Relaxed surfaces of Mo2C (Pbcn)

Miller indices refer to the conventional cell with roughly a = 4.7 Å, b = 6.1 Å, c = 5.2 Å. A slab's termination, or an adsorbate's site, needn't be the most stable one. Unless it was free, the lattice is the bulk crystal's, which may come from another functional.

A (111) slab with H added as an adsorbate (C12HMo24), relaxed in RPBE with the first 18 atoms held:
37
Lattice="7.0846 0 0 3.2017 7.0343 0 0 0 23.4622" pbc="T T F"
Mo 3.617 4.366 6.272
Mo 7.891 4.005 6.843
C 9.265 5.648 6.848
C 7.686 1.888 6.887
Mo 5.641 2.055 7.058
Mo 2.644 1.811 7.389
C 5.791 6.782 7.646
Mo 3.691 6.949 7.676
C 4.13 3.307 7.832
Mo 7.852 6.705 8.035
Mo 5.668 4.759 8.244
Mo 2.632 4.448 8.838
Mo 7.569 2.58 9.099
Mo 4.66 2.289 9.602
Mo 2.424 0.355 9.819
C 4.533 0.21 10.066
C 6.095 3.788 10.07
Mo 6.639 0.043 10.282
Mo 7.534 5.226 10.69
C 0.993 1.485 10.882
C 2.556 5.062 10.895
Mo 4.664 4.916 11.14
Mo 2.422 2.986 11.354
Mo 6.613 2.691 11.858
Mo 4.451 0.806 12.132
Mo 1.419 0.503 12.686
Mo 9.521 5.589 12.94
C 2.948 1.971 13.095
Mo 6.604 5.37 13.296
C 4.5 5.521 13.307
Mo 4.467 3.457 13.546
Mo 1.461 3.181 13.976
Mo 6.238 1.25 14.1
C 6.508 3.381 14.05
C 8.105 6.642 14.115
Mo 3.413 0.946 14.689
H 2.157 2.238 15.48
